Relaxed point defects in AgInS2 (Pna21)

Each is one defect in a periodic cell, named by the atoms that it adds and removes. Nearby atoms may have rearranged, and its site needn't be the most stable one. Unless it was free, the lattice is the bulk crystal's, which may come from another functional.

Co in place of one In atom (Ag12CoIn11S24, atomic moments summing to 3.5 μB), loosely relaxed in r2SCAN:
48
Lattice="-7.0493 0 6.7441 0 -8.2986 6.7441 7.0493 8.2986 6.7441" pbc="T T T"
S 0.608 1.043 2.599
Ag -0.619 -1.049 3.538
S -0.535 3.139 5.835
S -0.387 -4.954 5.937
S -3.995 0.973 5.881
S 3.014 1.014 5.853
S 2.9 5.223 5.945
S -0.534 -1.242 6.07
Co 0.557 -3.089 6.75
Ag 0.583 0.98 6.721
In -2.914 -1.084 6.773
Ag 4.156 3.117 6.808
S 0.478 -3.164 8.993
S -6.54 -3.121 9.241
S 4.019 -1.008 9.223
S 0.5 5.154 9.236
S 4.052 7.292 9.243
S -2.91 -5.199 9.341
S -3.002 -1.019 9.266
S 0.593 1.066 9.321
S -2.942 3.114 9.317
S 4.165 3.086 9.37
In -4.061 -7.258 10.138
In -0.527 -5.17 10.073
Ag 2.766 -3.087 10.13
Ag -0.553 -1.131 10.127
In -4.075 1.046 10.107
In 2.957 1.047 10.111
In -0.584 3.107 10.122
Ag -4.162 -3.128 10.239
In 6.523 3.135 10.2
Ag 2.888 5.179 10.172
S 3.025 1.015 12.609
S -0.5 3.15 12.608
S -0.656 -1.093 12.695
S 2.929 5.192 12.724
S -0.59 7.27 12.718
S -4.356 -3.076 12.784
Ag -6.428 -7.157 13.509
Ag -2.959 -5.084 13.466
In 0.542 -3.12 13.499
In -3.04 -1.081 13.47
In 4.094 -1.039 13.496
Ag 0.61 1.006 13.533
Ag 4.259 3.092 13.5
In 0.568 5.204 13.507
S 0.619 1.087 16.111
Ag -0.641 -1.035 16.903

Co in place of one In atom (Ag12CoIn11S24, charge +2, atomic moments summing to 1.9 μB), relaxed in r2SCAN:
48
Lattice="-7.0493 0 6.7441 0 -8.2986 6.7441 7.0493 8.2986 6.7441" pbc="T T T"
S 0.597 1.047 2.571
Ag -0.605 -1.052 3.529
S -3.976 0.982 5.904
S 2.993 1.021 5.861
S -0.572 3.123 5.852
S 2.897 5.227 5.946
S -0.403 -4.951 5.962
S -0.499 -1.263 6.06
Ag 0.587 0.981 6.709
Co 0.555 -3.102 6.767
In -2.906 -1.096 6.8
Ag 4.143 3.114 6.81
S 0.518 -3.149 9.011
S -6.519 -3.105 9.245
S 4.006 -1.015 9.242
S -2.913 -5.187 9.33
S -2.982 -1.038 9.295
S 0.586 1.058 9.309
S -2.949 3.107 9.293
S 0.499 5.164 9.25
S 4.075 7.292 9.273
S 4.163 3.095 9.376
In -4.063 -7.258 10.145
In -0.533 -5.168 10.081
Ag 2.792 -3.116 10.126
Ag -0.54 -1.132 10.104
In -4.086 1.045 10.1
In 2.947 1.051 10.13
In -0.591 3.108 10.133
Ag -4.169 -3.153 10.237
In 6.519 3.147 10.191
Ag 2.88 5.187 10.15
S 3.019 1.014 12.64
S -0.521 3.137 12.629
S -0.657 -1.092 12.678
S 2.946 5.189 12.713
S -0.58 7.281 12.7
S -4.379 -3.07 12.769
Ag -2.98 -5.054 13.439
Ag -6.42 -7.157 13.457
In 0.541 -3.122 13.51
In -3.029 -1.061 13.493
In 4.108 -1.046 13.515
Ag 0.609 0.992 13.521
Ag 4.247 3.088 13.466
In 0.569 5.208 13.494
S 0.618 1.096 16.117
Ag -0.647 -1.022 16.876

Co in place of one In atom (Ag12CoIn11S24, charge -2, atomic moments summing to 2 μB), relaxed in r2SCAN:
48
Lattice="-7.0493 0 6.7441 0 -8.2986 6.7441 7.0493 8.2986 6.7441" pbc="T T T"
S 0.591 1.061 2.612
Ag -0.648 -1.053 3.467
S -0.347 -4.965 5.937
S -4.003 0.99 5.874
S 3.03 1.002 5.853
S -0.547 3.119 5.904
S -0.533 -1.197 5.971
S 2.911 5.225 5.978
In -2.849 -1.05 6.724
Ag 0.579 0.941 6.73
Co 0.506 -3.039 6.815
Ag 4.171 3.095 6.786
S 0.506 -3.195 9.097
S -6.552 -3.14 9.216
S -3.012 -1.006 9.227
S 4.023 -1.015 9.214
S 0.506 5.146 9.236
S 4.014 7.292 9.233
S -2.914 -5.208 9.338
S 0.597 1.032 9.336
S -2.932 3.101 9.322
S 4.155 3.078 9.339
In -4.076 -7.242 10.144
In -0.534 -5.141 10.134
In -4.091 1.037 10.107
In 2.967 1.035 10.098
In -0.578 3.08 10.097
Ag -4.159 -3.104 10.241
Ag 2.778 -3.098 10.169
Ag -0.578 -1.186 10.151
Ag 2.9 5.156 10.188
In 6.51 3.129 10.255
S 3.033 1.029 12.596
S -0.485 3.153 12.587
S -4.398 -3.051 12.748
S -0.642 -1.071 12.717
S 2.943 5.202 12.736
S -0.59 7.271 12.714
In -3.057 -1.147 13.442
Ag -6.433 -7.134 13.526
Ag -3.013 -5.02 13.453
In 0.534 -3.117 13.484
In 4.091 -1.023 13.492
Ag 0.624 1.019 13.536
Ag 4.342 3.095 13.504
In 0.581 5.209 13.498
S 0.617 1.082 16.094
Ag -0.644 -1.033 16.891

Co in place of one In atom (Ag12CoIn11S24, charge -4, atomic moments summing to 1.9 μB), relaxed in r2SCAN:
48
Lattice="-7.0493 0 6.7441 0 -8.2986 6.7441 7.0493 8.2986 6.7441" pbc="T T T"
S 0.546 1.066 2.635
Ag -0.655 -1.047 3.558
S -0.562 3.132 5.841
S -0.411 -5.112 5.884
S -3.971 0.989 5.925
S 3.017 0.998 5.852
S 2.935 5.185 5.933
S -0.479 -1.184 6.069
Co 0.483 -3.177 6.672
In -2.814 -1.058 6.745
Ag 0.582 1.011 6.759
Ag 4.178 3.088 6.778
S 0.49 -3.105 8.946
S -6.559 -3.121 9.242
S -3.04 -1.002 9.247
S 4.016 -1.01 9.204
S 0.499 5.156 9.233
S 0.546 1.047 9.341
S -2.981 3.131 9.336
S 4.13 3.101 9.328
S 4.037 7.293 9.266
S -2.934 -5.17 9.367
In -0.507 -5.042 10.064
In 2.933 1.038 10.108
In -4.126 1.056 10.106
In -0.614 3.102 10.11
In -4.061 -7.243 10.174
Ag 2.698 -3.059 10.155
Ag -0.588 -1.193 10.151
In 6.483 3.111 10.188
Ag 2.888 5.176 10.194
Ag -4.163 -3.092 10.27
S 3.028 1.032 12.611
S -0.473 3.154 12.609
S -0.592 -1.059 12.695
S 3.002 5.189 12.744
S -0.5 7.264 12.69
S -4.393 -3.073 12.777
In -3.017 -1.155 13.424
Ag -2.972 -5.022 13.469
In 0.567 -3.134 13.468
In 4.142 -1.048 13.483
Ag 0.641 1.021 13.548
In 0.627 5.208 13.503
Ag -6.399 -7.197 13.564
Ag 4.297 3.067 13.553
S 0.617 1.071 16.103
Ag -0.675 -1.041 16.891

Co in place of one In atom (Ag12CoIn11S24, charge -3, atomic moments summing to 1.3 μB), loosely relaxed in r2SCAN:
48
Lattice="-7.0493 0 6.7441 0 -8.2986 6.7441 7.0493 8.2986 6.7441" pbc="T T T"
S 0.559 1.068 2.628
Ag -0.631 -1.039 3.569
S -0.42 -5.099 5.883
S -3.978 0.987 5.897
S 3.014 0.994 5.855
S -0.526 3.15 5.852
S 2.929 5.211 5.951
S -0.491 -1.208 6.07
Co 0.507 -3.183 6.673
In -2.82 -1.051 6.75
Ag 0.559 0.985 6.748
Ag 4.165 3.081 6.777
S 0.502 -3.114 8.938
S -6.573 -3.136 9.246
S 4.018 -1.015 9.212
S 0.504 5.16 9.239
S -3.039 -1.004 9.25
S 0.57 1.046 9.345
S -2.959 3.122 9.336
S 4.129 3.088 9.33
S 4.045 7.291 9.255
S -2.931 -5.179 9.361
In -0.5 -5.042 10.065
Ag -0.587 -1.208 10.134
In 2.946 1.026 10.103
In -4.118 1.051 10.109
In -0.598 3.096 10.104
In -4.062 -7.24 10.156
Ag 2.695 -3.077 10.154
In 6.485 3.093 10.196
Ag 2.895 5.173 10.192
Ag -4.169 -3.099 10.268
S 3.05 1.021 12.607
S -0.482 3.157 12.604
S -0.589 -1.048 12.686
S 2.952 5.216 12.741
S -0.562 7.262 12.711
S -4.37 -3.065 12.78
In -3.011 -1.144 13.43
Ag -2.963 -5.03 13.464
In 0.554 -3.109 13.483
In 4.111 -1.041 13.501
Ag 0.652 1.035 13.539
Ag 4.288 3.108 13.549
In 0.591 5.209 13.517
Ag -6.396 -7.18 13.562
S 0.62 1.058 16.093
Ag -0.67 -1.037 16.9

Co in place of one In atom (Ag12CoIn11S24, charge -1, atomic moments summing to 2.7 μB), loosely relaxed in r2SCAN:
48
Lattice="-7.0493 0 6.7441 0 -8.2986 6.7441 7.0493 8.2986 6.7441" pbc="T T T"
S 0.592 1.05 2.615
Ag -0.636 -1.055 3.525
S -0.526 3.146 5.84
S -0.374 -4.997 5.924
S -3.987 0.966 5.882
S 3.023 1.013 5.858
S -0.533 -1.219 6.042
S 2.904 5.228 5.952
Co 0.552 -3.089 6.744
Ag 0.574 0.973 6.72
In -2.878 -1.08 6.762
Ag 4.157 3.115 6.802
S 0.481 -3.176 9.034
S -6.557 -3.13 9.227
S 4.027 -1.003 9.227
S 0.503 5.148 9.229
S 4.034 7.297 9.232
S -2.927 -5.205 9.334
S -3.025 -1.009 9.255
S 0.602 1.058 9.328
S -2.927 3.102 9.324
S 4.162 3.085 9.361
In -4.067 -7.251 10.146
In -0.538 -5.142 10.072
Ag 2.762 -3.092 10.134
Ag -0.572 -1.15 10.13
In -4.089 1.047 10.111
In 2.964 1.043 10.11
In -0.576 3.093 10.115
Ag -4.174 -3.119 10.244
In 6.517 3.133 10.224
Ag 2.893 5.179 10.18
S 3.028 1.021 12.605
S -0.496 3.154 12.601
S -0.65 -1.074 12.704
S 2.924 5.2 12.729
S -0.592 7.266 12.721
S -4.34 -3.065 12.775
Ag -6.419 -7.163 13.53
Ag -2.96 -5.085 13.463
In 0.538 -3.11 13.486
In -3.044 -1.103 13.466
In 4.092 -1.033 13.491
Ag 0.617 1.019 13.538
Ag 4.284 3.098 13.503
In 0.57 5.207 13.506
S 0.618 1.087 16.108
Ag -0.635 -1.036 16.903

Co in place of one In atom (Ag12CoIn11S24, charge +1, atomic moments summing to 2.7 μB), relaxed in r2SCAN:
48
Lattice="-7.0493 0 6.7441 0 -8.2986 6.7441 7.0493 8.2986 6.7441" pbc="T T T"
S 0.603 1.037 2.59
Ag -0.61 -1.077 3.542
S -0.564 3.135 5.84
S -0.394 -4.976 5.946
S -3.979 0.978 5.896
S 3.001 1.044 5.856
S 2.89 5.232 5.946
S -0.505 -1.24 6.067
Ag 0.588 0.998 6.714
Co 0.549 -3.103 6.757
In -2.9 -1.088 6.796
Ag 4.165 3.138 6.818
S 0.495 -3.158 9.005
S -6.522 -3.126 9.236
S 3.994 -1.006 9.227
S 0.492 5.164 9.233
S -2.912 -5.193 9.341
S -2.994 -1.032 9.289
S 0.583 1.065 9.316
S -2.952 3.112 9.295
S 4.076 7.285 9.26
S 4.168 3.094 9.376
In -4.057 -7.268 10.141
In -0.524 -5.175 10.072
Ag 2.78 -3.103 10.132
Ag -0.542 -1.136 10.115
In -4.079 1.05 10.105
In 2.945 1.056 10.125
In -0.591 3.114 10.12
Ag -4.175 -3.152 10.243
In 6.526 3.125 10.191
Ag 2.871 5.182 10.16
S 3.027 1.009 12.627
S -0.502 3.141 12.61
S -0.677 -1.083 12.682
S 2.957 5.195 12.718
S -0.573 7.27 12.713
S -4.373 -3.068 12.774
Ag -2.969 -5.06 13.442
Ag -6.411 -7.158 13.487
In 0.529 -3.108 13.495
In -3.055 -1.049 13.481
In 4.109 -1.044 13.506
Ag 0.612 0.994 13.53
Ag 4.256 3.091 13.493
In 0.581 5.196 13.489
S 0.626 1.076 16.115
Ag -0.664 -1.034 16.897
